Relaxed structures from a DFT study of the reaction Mg(C5H5)2(g) + NH2* → NH(MgC5H5)* + C5H6(g) (exchange with a surface group; the two bonds swap partners) at a surface Ga atom on otherwise clean In0.25Ga0.75N(10-10)

They can include metastable forms and reference structures, such as a clean host or a free molecule. Learned potentials proposed many of the starting structures, and made any amorphous part.

A slab (Ga37H19In11N49), relaxed in r2SCAN+rVV10 with the first 48 atoms held:
116
Lattice="13.0684 0 0 0 10.614 0 0 0 27.5" pbc="T T F"
H 0 4.736 6
H 3.267 10.043 6
H 3.267 4.795 6.17
H 6.534 4.795 6.17
H 9.801 4.795 6.17
H 0 10.102 6.17
H 6.534 10.102 6.17
H 9.801 10.102 6.17
H 0 2.332 6.699
H 3.267 2.332 6.699
H 6.534 2.332 6.699
H 9.801 2.332 6.699
H 0 7.639 6.699
H 3.267 7.639 6.699
H 6.534 7.639 6.699
H 9.801 7.639 6.699
Ga 0 0 7.654
In 3.267 0 7.654
Ga 6.534 0 7.654
Ga 9.801 0 7.654
N 0 2.003 7.654
N 3.267 2.003 7.654
N 6.534 2.003 7.654
N 9.801 2.003 7.654
In 0 5.307 7.654
Ga 3.267 5.307 7.654
Ga 6.534 5.307 7.654
Ga 9.801 5.307 7.654
N 0 7.31 7.654
N 3.267 7.31 7.654
N 6.534 7.31 7.654
N 9.801 7.31 7.654
Ga 1.634 2.654 8.597
In 4.901 2.654 8.597
Ga 8.168 2.654 8.597
In 11.435 2.654 8.597
N 1.634 4.656 8.597
N 4.901 4.656 8.597
N 8.168 4.656 8.597
N 11.435 4.656 8.597
Ga 1.634 7.96 8.597
Ga 4.901 7.96 8.597
Ga 8.168 7.96 8.597
Ga 11.435 7.96 8.597
N 1.634 9.963 8.597
N 4.901 9.963 8.597
N 8.168 9.963 8.597
N 11.435 9.963 8.597
Ga 8.175 0.003 10.446
N 1.524 1.907 10.383
N 11.547 7.208 10.378
N 1.652 7.274 10.421
N 8.049 7.362 10.424
Ga 1.595 10.548 10.446
N 8.198 2.005 10.464
Ga 11.481 5.225 10.473
Ga 1.606 5.266 10.465
N 4.877 7.484 10.472
Ga 4.922 10.517 10.482
Ga 11.445 10.575 10.479
N 5.021 1.843 10.567
N 11.446 1.913 10.61
In 8.202 5.232 10.597
In 4.873 5.354 10.564
Ga 0.03 7.935 11.291
Ga 3.22 8.03 11.322
N 13.063 9.889 11.346
Ga 0.004 2.629 11.358
Ga 9.829 2.599 11.41
N 0.021 4.595 11.368
In 9.831 7.976 11.401
Ga 6.519 8.061 11.357
N 3.237 9.987 11.4
N 6.572 9.973 11.359
N 9.792 10.096 11.409
In 3.264 2.554 11.475
Ga 6.561 2.568 11.451
N 6.492 4.48 11.544
N 9.978 4.563 11.521
N 3.119 4.684 11.503
N 0.027 7.192 13.192
N 3.217 7.226 13.222
N 0.04 1.903 13.257
N 9.827 1.947 13.322
Ga 0.008 5.208 13.311
Ga 3.116 5.26 13.348
N 6.443 7.345 13.257
Ga 0.008 10.538 13.266
N 6.531 2.145 13.368
N 9.95 7.118 13.43
Ga 3.191 10.553 13.413
Ga 9.862 10.598 13.366
In 6.533 0.011 13.485
N 3.242 1.887 13.53
In 6.548 5.208 13.547
Ga 9.94 5.169 13.461
Ga 1.605 8.065 13.807
Ga 4.797 8.097 13.834
Ga 11.489 2.733 13.866
Ga 11.534 8.059 13.875
Ga 1.612 2.754 13.972
Ga 8.223 2.764 14.011
N 11.481 9.866 14.018
N 1.572 9.851 14.065
N 11.549 4.518 14.17
N 1.573 4.572 14.162
In 8.232 8.053 14.222
N 4.739 9.852 14.239
N 4.665 4.564 14.323
N 8.366 4.566 14.337
Ga 4.869 2.602 14.395
N 8.344 10.07 14.369
H 4.541 4.851 15.295
N 5.263 2.063 16.129
H 5.068 1.078 16.278
H 4.801 2.574 16.871

A slab (C10Ga37H29In11MgN49), relaxed in r2SCAN+rVV10 with the first 48 atoms held:
137
Lattice="13.0684 0 0 0 10.614 0 0 0 27.5" pbc="T T F"
H 0 4.736 6
H 3.267 10.043 6
H 3.267 4.795 6.17
H 6.534 4.795 6.17
H 9.801 4.795 6.17
H 0 10.102 6.17
H 6.534 10.102 6.17
H 9.801 10.102 6.17
H 0 2.332 6.699
H 3.267 2.332 6.699
H 6.534 2.332 6.699
H 9.801 2.332 6.699
H 0 7.639 6.699
H 3.267 7.639 6.699
H 6.534 7.639 6.699
H 9.801 7.639 6.699
Ga 0 0 7.654
In 3.267 0 7.654
Ga 6.534 0 7.654
Ga 9.801 0 7.654
N 0 2.003 7.654
N 3.267 2.003 7.654
N 6.534 2.003 7.654
N 9.801 2.003 7.654
In 0 5.307 7.654
Ga 3.267 5.307 7.654
Ga 6.534 5.307 7.654
Ga 9.801 5.307 7.654
N 0 7.31 7.654
N 3.267 7.31 7.654
N 6.534 7.31 7.654
N 9.801 7.31 7.654
Ga 1.634 2.654 8.597
In 4.901 2.654 8.597
Ga 8.168 2.654 8.597
In 11.435 2.654 8.597
N 1.634 4.656 8.597
N 4.901 4.656 8.597
N 8.168 4.656 8.597
N 11.435 4.656 8.597
Ga 1.634 7.96 8.597
Ga 4.901 7.96 8.597
Ga 8.168 7.96 8.597
Ga 11.435 7.96 8.597
N 1.634 9.963 8.597
N 4.901 9.963 8.597
N 8.168 9.963 8.597
N 11.435 9.963 8.597
Ga 8.176 -0.001 10.448
N 1.523 1.904 10.378
N 11.551 7.21 10.379
N 1.661 7.28 10.423
N 8.04 7.37 10.432
Ga 1.581 10.55 10.431
N 8.195 2.003 10.465
Ga 11.489 5.223 10.475
Ga 1.601 5.275 10.461
N 4.886 7.478 10.463
Ga 4.924 10.533 10.463
Ga 11.447 10.579 10.484
N 4.999 1.857 10.582
N 11.456 1.916 10.609
In 8.205 5.239 10.594
In 4.88 5.351 10.56
Ga 0.039 7.935 11.293
Ga 3.249 7.997 11.349
N 3.241 9.967 11.349
Ga 0.023 2.626 11.39
Ga 6.556 2.568 11.442
Ga 9.839 2.601 11.395
N 0.024 4.595 11.365
In 9.832 7.973 11.396
Ga 6.498 8.055 11.384
N 13.065 9.89 11.356
N 6.559 9.975 11.358
N 9.79 10.094 11.42
In 3.219 2.586 11.5
N 9.978 4.566 11.523
N 3.121 4.705 11.488
N 6.499 4.478 11.553
N 0.036 7.197 13.194
N 3.254 7.245 13.224
Ga 3.172 10.546 13.231
N 0.068 1.916 13.257
N 9.837 1.951 13.308
Ga 0.041 5.193 13.314
Ga 3.093 5.269 13.334
N 6.42 7.401 13.274
Ga 0.016 10.564 13.275
N 6.551 2.116 13.377
N 9.96 7.128 13.435
Ga 9.86 10.604 13.377
N 3.234 1.872 13.521
Ga 9.956 5.177 13.462
In 6.547 5.259 13.532
In 6.512 10.583 13.458
Ga 11.514 2.731 13.838
Ga 1.628 8.054 13.796
Ga 11.55 8.07 13.87
Ga 8.248 2.788 13.956
N 11.487 9.879 14.04
N 1.605 9.854 14.06
N 11.558 4.515 14.17
N 1.59 4.582 14.168
Ga 4.787 8.022 14.152
In 8.237 8.058 14.212
Ga 4.866 2.597 14.268
Ga 1.61 2.699 14.287
N 4.674 4.536 14.294
N 8.36 4.579 14.333
N 4.662 9.892 14.256
N 8.327 10.083 14.391
H 4.505 4.781 15.269
Mg 3.942 0.05 16.003
H 5.564 6.362 15.965
N 5.031 1.842 16.06
H 0.174 2.337 16.112
H 2.889 6.657 16.234
C 5.051 7.279 16.232
H 6.014 1.731 16.295
C 1.24 2.19 16.313
H 1.207 10.564 16.504
C 3.65 7.36 16.555
C 1.628 0.888 16.842
H 4.64 2.47 16.759
C 5.704 8.335 16.94
H 1.782 4.235 17.046
H 6.769 8.527 16.964
C 1.892 3.167 17.168
C 3.455 8.473 17.358
C 4.737 9.072 17.611
H 2.507 8.786 17.775
C 2.493 1.097 17.901
C 2.666 2.511 18.09
H 4.939 9.89 18.294
H 2.906 0.335 18.551
H 3.295 2.968 18.842

A slab (C5Ga37H23In11MgN49), relaxed in r2SCAN+rVV10 with the first 48 atoms held:
126
Lattice="13.0684 0 0 0 10.614 0 0 0 27.5" pbc="T T F"
H 0 4.736 6
H 3.267 10.043 6
H 3.267 4.795 6.17
H 6.534 4.795 6.17
H 9.801 4.795 6.17
H 0 10.102 6.17
H 6.534 10.102 6.17
H 9.801 10.102 6.17
H 0 2.332 6.699
H 3.267 2.332 6.699
H 6.534 2.332 6.699
H 9.801 2.332 6.699
H 0 7.639 6.699
H 3.267 7.639 6.699
H 6.534 7.639 6.699
H 9.801 7.639 6.699
Ga 0 0 7.654
In 3.267 0 7.654
Ga 6.534 0 7.654
Ga 9.801 0 7.654
N 0 2.003 7.654
N 3.267 2.003 7.654
N 6.534 2.003 7.654
N 9.801 2.003 7.654
In 0 5.307 7.654
Ga 3.267 5.307 7.654
Ga 6.534 5.307 7.654
Ga 9.801 5.307 7.654
N 0 7.31 7.654
N 3.267 7.31 7.654
N 6.534 7.31 7.654
N 9.801 7.31 7.654
Ga 1.634 2.654 8.597
In 4.901 2.654 8.597
Ga 8.168 2.654 8.597
In 11.435 2.654 8.597
N 1.634 4.656 8.597
N 4.901 4.656 8.597
N 8.168 4.656 8.597
N 11.435 4.656 8.597
Ga 1.634 7.96 8.597
Ga 4.901 7.96 8.597
Ga 8.168 7.96 8.597
Ga 11.435 7.96 8.597
N 1.634 9.963 8.597
N 4.901 9.963 8.597
N 8.168 9.963 8.597
N 11.435 9.963 8.597
N 1.54 1.916 10.408
N 8.222 1.998 10.435
N 11.53 7.213 10.391
N 1.653 7.273 10.427
N 8.062 7.367 10.421
Ga 8.187 10.612 10.437
N 4.992 1.838 10.538
Ga 11.476 5.226 10.487
Ga 1.604 5.258 10.474
In 4.848 5.361 10.548
N 4.872 7.487 10.473
Ga 4.918 10.515 10.473
Ga 1.598 10.552 10.454
Ga 11.443 10.58 10.487
N 11.438 1.924 10.634
In 8.233 5.248 10.574
Ga 6.573 2.556 11.344
Ga 0.023 7.933 11.296
Ga 3.22 8.04 11.327
N 6.572 9.961 11.316
Ga 0.007 2.63 11.377
N 0.017 4.597 11.388
Ga 6.531 8.059 11.35
N 13.066 9.891 11.355
N 3.243 10.001 11.423
N 9.794 10.104 11.418
In 3.287 2.53 11.539
Ga 9.806 2.591 11.462
N 6.503 4.474 11.461
N 3.119 4.665 11.518
In 9.813 7.983 11.453
N 9.969 4.561 11.557
N 6.535 2.081 13.158
N 0.026 7.193 13.207
N 3.222 7.225 13.229
N 6.477 7.382 13.239
N 0.064 1.913 13.288
Ga 0.005 5.203 13.334
Ga 0.013 10.542 13.277
N 9.777 1.964 13.391
Ga 3.124 5.26 13.354
In 6.565 5.263 13.393
In 6.56 10.571 13.42
Ga 9.839 10.601 13.386
Ga 9.928 5.167 13.481
N 9.928 7.119 13.474
Ga 3.227 10.558 13.47
N 3.347 1.904 13.679
Ga 1.608 8.071 13.808
Ga 4.817 8.084 13.829
Ga 11.473 2.719 13.887
Ga 11.521 8.059 13.884
Ga 1.654 2.752 14.021
N 11.481 9.871 14.025
N 1.585 9.859 14.079
Ga 8.062 2.614 14.196
N 11.538 4.511 14.202
N 1.586 4.575 14.185
N 4.723 4.578 14.293
N 4.774 9.834 14.267
Ga 5.123 2.643 14.356
N 8.324 4.556 14.371
In 8.225 8.003 14.437
N 8.338 10.058 14.374
H 4.627 4.886 15.262
N 6.624 2.657 15.763
Mg 7.511 4.428 16.201
H 6.6 1.857 16.392
H 5.743 7.807 16.653
H 8.272 8.676 16.758
C 7.964 7.638 16.866
C 6.598 7.227 16.979
C 8.761 6.657 17.52
H 9.834 6.693 17.641
C 6.556 6.02 17.677
H 5.663 5.499 17.997
C 7.912 5.676 18.039
H 8.208 4.864 18.695
